Relaxed surfaces of Ba2LiBiO (P4/mmm)

Miller indices refer to the conventional cell with roughly a = 5.4 Å, c = 4.7 Å. A slab's termination, or an adsorbate's site, needn't be the most stable one. Unless it was free, the lattice is the bulk crystal's, which may come from another functional.

A (101) slab (20 Ba, 10 Bi, 10 Li and 10 O atoms), relaxed in r2SCAN+rVV10 with the first 26 atoms held:
50
Lattice="7.1804 0 0 0 10.8656 0 0 0 33.5614" pbc="T T F"
O 3.07 0 13.228
Ba 3.07 2.716 13.228
Bi 6.66 2.716 13.228
O 3.07 5.433 13.228
Ba 3.07 8.149 13.228
Bi 6.66 8.149 13.228
Ba 1.015 0 15.005
Li 4.605 0 15.005
Ba 1.015 5.433 15.005
Li 4.605 5.433 15.005
O 6.14 0 16.781
Bi 2.549 2.716 16.781
Ba 6.14 2.716 16.781
O 6.14 5.433 16.781
Bi 2.549 8.149 16.781
Ba 6.14 8.149 16.781
Li 0.494 0 18.557
Ba 4.084 0 18.557
Li 0.494 5.433 18.557
Ba 4.084 5.433 18.557
O 2.029 0 20.333
Ba 2.029 2.716 20.333
Bi 5.619 2.716 20.333
O 2.029 5.433 20.333
Ba 2.029 8.149 20.333
Bi 5.619 8.149 20.333
Ba 1.069 0 7.865
Li 4.608 0 8.57
O 6.32 0 9.176
Bi 2.952 2.252 9.514
Bi 2.952 8.614 9.514
Ba 6.564 3.127 9.683
Ba 6.564 7.738 9.683
O 5.964 5.433 10.302
Ba 3.434 5.433 10.731
Li 2.105 0 11.545
Ba 5.263 0 11.519
Li 6.348 5.433 12.089
Li 5.931 0 21.473
Li 2.994 5.433 22.016
Ba 7.016 5.433 22.042
Ba 1.665 0 22.83
O 6.315 0 23.26
Ba 5.715 2.305 23.879
Ba 5.715 8.56 23.879
Bi 2.147 3.181 24.047
Bi 2.147 7.685 24.047
O 5.959 5.433 24.385
Li 0.491 5.433 24.991
Ba 4.03 5.433 25.696

A (101) slab (10 Ba, 5 Bi, 5 Li and 5 O atoms), relaxed in r2SCAN+rVV10 with the first 10 atoms held:
25
Lattice="5.4328 0 0 0 7.1804 0 0 0 31.7852" pbc="T T F"
Li 0 0.494 13.228
Ba 0 4.084 13.228
O 0 2.029 15.005
Ba 2.716 2.029 15.005
Bi 2.716 5.619 15.005
Li 0 3.564 16.781
Ba 0 7.154 16.781
Bi 2.716 1.509 18.557
O 0 5.099 18.557
Ba 2.716 5.099 18.557
Ba 2.716 2.732 7.543
O 0 2.795 8.003
Bi 2.716 6.243 7.977
Li 0 4.573 8.253
Ba 0 0.974 9.634
Bi 2.716 2.463 11.479
Ba 2.716 6.093 11.483
O 0 6.32 11.984
Li 0 6.409 19.932
Ba 0 3.114 20.296
Ba 2.716 1.183 22.083
Bi 2.716 4.776 22.345
O 0 1.25 22.539
Li 0 2.766 23.552
Ba 0 6.447 23.983

A (201) slab (24 Ba, 12 Bi, 12 Li and 12 O atoms), relaxed in r2SCAN+rVV10 with the first 24 atoms held:
60
Lattice="10.8483 0 0 0 10.8656 0 0 0 29.9073" pbc="T T F"
Li 2.032 0 12.602
Bi 7.456 2.716 12.602
Li 2.032 5.433 12.602
Bi 7.456 8.149 12.602
O 4.064 0 13.778
Ba 9.488 0 13.778
Ba 4.064 2.716 13.778
O 4.064 5.433 13.778
Ba 9.488 5.433 13.778
Ba 4.064 8.149 13.778
Li 6.096 0 14.954
Bi 0.671 2.716 14.954
Li 6.096 5.433 14.954
Bi 0.671 8.149 14.954
Ba 2.703 0 16.129
O 8.128 0 16.129
Ba 8.128 2.716 16.129
Ba 2.703 5.433 16.129
O 8.128 5.433 16.129
Ba 8.128 8.149 16.129
Li 10.159 0 17.305
Bi 4.735 2.716 17.305
Li 10.159 5.433 17.305
Bi 4.735 8.149 17.305
Ba 6.178 7.201 7.881
Bi 9.586 8.11 8.177
Li 4.733 0.164 8.574
Ba 6.739 2.848 9.03
Li 7.828 10.167 8.966
O 6.43 0.389 9.079
Ba 1.273 5.665 9.165
Ba 1.082 10.716 9.2
O 6.746 5.449 9.29
Bi 3.256 2.641 9.844
Li 8.225 6.29 9.993
Bi 3.427 8.303 9.99
Ba 5.319 5.482 11.409
O 0.504 5.437 11.528
Ba 0.004 8.199 11.523
Ba 5.527 10.807 11.465
O 0.435 0.04 11.605
Ba 0.107 2.73 11.559
O 0.908 5.473 18.303
Ba 1.236 8.163 18.349
O 0.839 0.004 18.379
Ba 1.339 2.767 18.384
Ba 6.665 5.374 18.443
Ba 6.872 0.049 18.498
Li 3.967 0.857 19.914
Bi 8.764 2.87 19.917
Bi 8.936 8.074 20.064
O 5.445 0.016 20.617
Ba 0.07 0.232 20.743
Ba 0.261 5.283 20.707
O 5.762 5.822 20.828
Li 4.363 4.734 20.941
Ba 5.453 8.281 20.878
Li 7.459 5.597 21.333
Bi 2.605 2.678 21.73
Ba 6.013 1.768 22.026

A (211) slab (24 Ba, 12 Bi, 12 Li and 12 O atoms), relaxed in r2SCAN+rVV10 with the first 24 atoms held:
60
Lattice="7.1804 0 0 2.0815 17.8874 0 0 0 28.7468" pbc="T T F"
Ba 3.096 7.054 12.216
Li 6.686 7.054 12.216
Ba 4.137 15.998 12.216
Li 7.727 15.998 12.216
Ba 1.041 3.994 13.295
Bi 4.631 3.994 13.295
O 5.151 8.465 13.295
Ba 2.082 12.937 13.295
Bi 5.672 12.937 13.295
O 6.192 17.409 13.295
Li 2.576 0.933 14.373
Ba 6.166 0.933 14.373
Li 3.616 9.876 14.373
Ba 7.207 9.876 14.373
O 1.041 2.343 15.452
Bi 1.561 6.815 15.452
Ba 5.151 6.815 15.452
O 2.082 11.287 15.452
Bi 2.602 15.759 15.452
Ba 6.192 15.759 15.452
Ba 3.096 3.754 16.531
Li 6.686 3.754 16.531
Ba 4.137 12.698 16.531
Li 7.727 12.698 16.531
Ba 2.56 1.581 7.982
Li 5.449 10.232 8.046
Li 4.761 13.246 8.441
Bi 4.974 7.424 8.842
Bi 5.585 16.064 8.774
O 5.524 11.75 8.988
Ba 1.314 7.283 9.056
Ba 1.959 16.227 9.184
O 3.687 2.99 9.403
Ba 5.845 4.267 9.892
Ba 7.35 12.983 10.092
Li 2.402 4.087 10.32
Bi 0.556 1.282 10.928
O 1.217 5.527 10.913
Ba 5.022 10.175 11.084
Ba 4.16 1.101 11.229
Bi 1.514 9.959 11.292
O 1.788 14.989 11.253
Bi 4.678 0.85 17.455
Ba 2.032 9.708 17.518
O 6.486 13.707 17.494
Ba 1.17 0.634 17.663
O 4.975 5.282 17.834
Bi 5.637 9.527 17.819
Li 3.79 6.722 18.427
Ba 8.104 15.714 18.655
Ba 7.528 6.541 18.854
O 2.505 7.819 19.344
Ba 6.314 12.469 19.563
Ba 4.878 3.526 19.691
O 2.749 16.946 19.759
Bi 1.218 3.384 19.905
Bi 2.688 12.632 19.973
Li 3.513 15.45 20.306
Li 0.743 0.577 20.701
Ba 3.632 9.228 20.765

A (112) slab (12 Ba, 6 Bi, 6 Li and 6 O atoms), relaxed in r2SCAN+rVV10 with the first 12 atoms held:
30
Lattice="7.6831 0 0 0 9.0041 0 0 0 27.8185" pbc="T T F"
Ba 1.921 0.809 11.906
Ba 5.762 0.809 11.906
Li 0 3.672 12.908
Bi 3.842 3.672 12.908
O 3.842 8.174 12.908
Ba 1.921 6.535 13.909
Ba 5.762 6.535 13.909
Bi 0 0.394 14.911
Li 3.842 0.394 14.911
O 0 4.896 14.911
Ba 1.921 3.257 15.912
Ba 5.762 3.257 15.912
Ba 2.779 7.487 8.114
Bi 4.184 1.46 8.809
Li 7.233 1.434 9.437
O 3.73 5.954 9.599
Ba 5.69 4.476 9.867
Ba 1.984 4.05 9.963
Bi 0.195 7.069 10.677
O 0.002 2.533 10.95
Li 3.699 6.993 11.185
Li 7.541 6.077 16.634
O 3.844 1.533 16.869
Bi 4.037 6.001 17.141
Ba 5.825 0.016 17.856
Ba 1.849 8.594 17.951
O 7.571 7.117 18.22
Li 3.391 2.632 18.382
Bi 0.342 2.606 19.01
Ba 6.621 5.584 19.705
